Relaxed surfaces of BaSiO3 (Pm-3m)

Miller indices refer to the conventional cell with roughly a = 3.8 Å. A slab's termination, or an adsorbate's site, needn't be the most stable one. Unless it was free, the lattice is the bulk crystal's, which may come from another functional.

A (100) slab (8 Ba, 24 O and 8 Si atoms), relaxed in r2SCAN with the first 14 atoms held:
40
Lattice="5.3604 0 0 0 5.3604 0 0 0 30.9614" pbc="T T F"
Ba 0 0 13.586
O 2.68 0 13.586
O 0 2.68 13.586
Ba 2.68 2.68 13.586
Si 2.68 0 15.481
O 1.34 1.34 15.481
O 4.02 1.34 15.481
Si 0 2.68 15.481
O 1.34 4.02 15.481
O 4.02 4.02 15.481
Ba 0 0 17.376
O 2.68 0 17.376
O 0 2.68 17.376
Ba 2.68 2.68 17.376
O 3.731 1.051 7.098
O 1.629 4.309 7.098
Si 2.68 0 7.529
O 2.68 0 9.177
Ba 0 0 9.365
Ba 2.68 2.68 9.365
O 0 2.68 9.854
O 1.561 1.119 11.493
Si 0 2.68 11.501
O 3.8 4.241 11.493
O 4.153 1.472 11.669
O 1.208 3.888 11.669
Si 2.68 0 11.863
Si 0 2.68 19.098
O 1.472 1.208 19.292
O 3.888 4.153 19.292
Si 2.68 0 19.46
O 4.241 1.561 19.468
O 1.119 3.8 19.468
O 2.68 0 21.108
Ba 0 0 21.596
Ba 2.68 2.68 21.596
O 0 2.68 21.784
Si 0 2.68 23.432
O 1.051 1.629 23.864
O 4.309 3.731 23.864

A (100) slab (4 Ba, 12 O and 4 Si atoms), relaxed in r2SCAN with the first 10 atoms held:
20
Lattice="3.7903 0 0 0 3.7903 0 0 0 29.0662" pbc="T T F"
Ba 0 0 11.69
O 1.895 1.895 11.69
O 1.895 0 13.586
O 0 1.895 13.586
Si 1.895 1.895 13.586
Ba 0 0 15.481
O 1.895 1.895 15.481
O 1.895 0 17.376
O 0 1.895 17.376
Si 1.895 1.895 17.376
Ba 0 0 7.875
O 1.895 1.895 8.043
O 1.895 0 9.773
O 0 1.895 9.773
Si 1.895 1.895 9.781
Ba 0 0 19.329
O 1.895 1.895 19.257
Si 1.895 1.895 21.011
O 1.895 0 21.195
O 0 1.895 21.195

A (110) slab (12 Ba, 36 O and 12 Si atoms), relaxed in r2SCAN with the first 24 atoms held:
60
Lattice="5.3604 0 0 0 7.5807 0 0 0 31.8811" pbc="T T F"
O 1.34 1.895 13.26
O 4.02 1.895 13.26
O 1.34 5.686 13.26
O 4.02 5.686 13.26
Ba 0 0 14.6
O 2.68 0 14.6
Si 2.68 1.895 14.6
Ba 0 3.79 14.6
O 2.68 3.79 14.6
Si 2.68 5.686 14.6
O 1.34 1.895 15.941
O 4.02 1.895 15.941
O 1.34 5.686 15.941
O 4.02 5.686 15.941
O 0 0 17.281
Ba 2.68 0 17.281
Si 0 1.895 17.281
O 0 3.79 17.281
Ba 2.68 3.79 17.281
Si 0 5.686 17.281
O 1.34 1.895 18.621
O 4.02 1.895 18.621
O 1.34 5.686 18.621
O 4.02 5.686 18.621
O 1.716 1.895 8.074
O 3.644 5.686 8.074
Ba 0 0 8.784
Ba 0 3.79 8.784
O 2.68 0 9.409
O 2.68 3.79 9.409
Si 2.496 1.895 9.487
Si 2.864 5.686 9.487
O 4.011 1.895 10.412
O 1.35 5.686 10.412
O 1.227 1.895 10.66
O 4.133 5.686 10.66
O 0 0 11.879
Ba 2.68 0 11.946
Si 0.024 1.895 11.906
O 0 3.79 11.879
Ba 2.68 3.79 11.946
Si 5.336 5.686 11.906
Ba 0 0 19.935
Ba 0 3.79 19.935
O 2.68 0 20.002
Si 2.705 1.895 19.975
O 2.68 3.79 20.002
Si 2.656 5.686 19.975
O 3.907 1.895 21.222
O 1.453 5.686 21.222
O 1.331 1.895 21.469
O 4.03 5.686 21.469
Si 5.176 1.895 22.394
Si 0.184 5.686 22.394
O 0 0 22.472
O 0 3.79 22.472
Ba 2.68 0 23.097
Ba 2.68 3.79 23.097
O 4.396 1.895 23.807
O 0.964 5.686 23.807

A (211) slab (14 Ba, 42 O and 14 Si atoms), relaxed in r2SCAN with the first 24 atoms held:
70
Lattice="5.3604 0 0 0 13.1301 0 0 0 26.6318" pbc="T T F"
O 1.34 0 11.769
O 4.02 0 11.769
O 1.34 6.565 11.769
O 4.02 6.565 11.769
O 0 2.188 12.542
Ba 2.68 2.188 12.542
Si 2.68 5.471 12.542
O 0 8.753 12.542
Ba 2.68 8.753 12.542
Si 2.68 12.036 12.542
O 1.34 4.377 13.316
O 4.02 4.377 13.316
O 1.34 10.942 13.316
O 4.02 10.942 13.316
Ba 0 0 14.09
O 2.68 0 14.09
Si 0 3.283 14.09
Ba 0 6.565 14.09
O 2.68 6.565 14.09
Si 0 9.848 14.09
O 1.34 2.188 14.863
O 4.02 2.188 14.863
O 1.34 8.753 14.863
O 4.02 8.753 14.863
O 2.68 2.128 7.297
O 0 12.611 7.378
Ba 0 2.086 7.612
Si 2.68 3.6 7.878
Si 0 11.195 8.017
O 1.331 4.335 8.085
O 4.029 4.335 8.085
O 1.424 10.681 8.498
O 3.937 10.681 8.498
Ba 2.68 0.101 9.194
Ba 2.68 6.549 9.257
O 0 6.764 9.621
Si 2.68 9.841 9.737
O 1.175 1.784 10.121
O 4.185 1.784 10.121
O 1.442 8.865 10.155
O 3.919 8.865 10.155
Ba 0 4.311 10.592
O 2.68 11.086 10.905
Si 0 7.426 11.093
Ba 0 10.891 11.067
Si 0 1.201 11.154
O 2.68 4.54 11.168
Si 2.68 0.853 15.561
O 0 10.93 15.559
Ba 2.68 4.327 15.703
Si 2.68 7.773 15.678
Ba 2.68 10.901 15.919
O 1.351 0.18 16.338
O 4.01 0.18 16.338
O 0 4.437 16.365
O 1.39 6.581 16.38
O 3.97 6.581 16.38
Si 0 5.954 17.02
Si 0 11.926 17.054
O 2.68 8.555 17.157
Ba 0 2.11 17.642
O 2.68 2.3 17.711
Ba 0 9.084 17.726
O 1.22 11.343 17.906
O 4.14 11.343 17.906
O 0 6.43 18.553
Si 2.68 3.325 18.92
Ba 2.68 6.462 19.029
O 1.342 4 19.312
O 4.018 4 19.312

A (210) slab (14 Ba, 42 O and 14 Si atoms), relaxed in r2SCAN with the first 24 atoms held:
70
Lattice="3.7903 0 0 0 16.9509 0 0 0 27.6657" pbc="T T F"
Ba 0 3.39 12.138
O 1.895 7.628 12.138
Ba 0 11.866 12.138
O 1.895 16.103 12.138
O 1.895 1.695 12.985
O 0 5.933 12.985
Si 1.895 5.933 12.985
O 1.895 10.171 12.985
O 0 14.408 12.985
Si 1.895 14.408 12.985
Ba 0 0 13.833
O 1.895 4.238 13.833
Ba 0 8.475 13.833
O 1.895 12.713 13.833
O 0 2.543 14.68
Si 1.895 2.543 14.68
O 1.895 6.78 14.68
O 0 11.018 14.68
Si 1.895 11.018 14.68
O 1.895 15.256 14.68
O 1.895 0.848 15.528
Ba 0 5.085 15.528
O 1.895 9.323 15.528
Ba 0 13.561 15.528
O 0 14.597 6.813
Si 1.895 14.925 7.178
O 1.895 3.122 7.338
O 1.895 16.485 7.355
Ba 0 1.487 7.876
Si 1.895 4.262 8.427
O 1.895 5.826 8.382
O 1.895 14.117 8.596
Ba 0 10.189 8.78
O 0 3.943 9.098
O 0 12.981 9.718
O 1.895 8.772 9.785
Si 1.895 12.999 9.837
O 1.895 0.785 9.924
O 1.895 11.388 9.978
Ba 0 15.634 9.988
Ba 0 6.533 10.109
O 0 9.375 11.315
O 1.895 13.764 11.332
Si 1.895 9.09 11.41
Si 1.895 0.725 11.544
O 0 0.839 11.508
O 1.895 5.189 11.481
O 1.895 3.27 16.145
O 0 7.599 16.214
Si 1.895 7.779 16.165
O 1.895 11.724 16.238
Si 1.895 16.38 16.33
O 0 16.099 16.498
Ba 0 2.353 17.556
O 1.895 14.007 17.711
O 1.895 7.721 17.808
Ba 0 9.814 17.849
Si 1.895 12.324 17.8
O 0 12.429 17.847
O 1.895 16.848 18.044
O 1.895 4.491 18.406
O 1.895 11.211 18.966
Ba 0 14.667 19.14
Ba 0 6.22 19.403
Si 1.895 0.522 19.598
O 1.895 2.106 19.672
Si 1.895 3.84 19.919
O 0 0.172 19.969
O 0 3.71 19.971
O 1.895 5.066 20.973
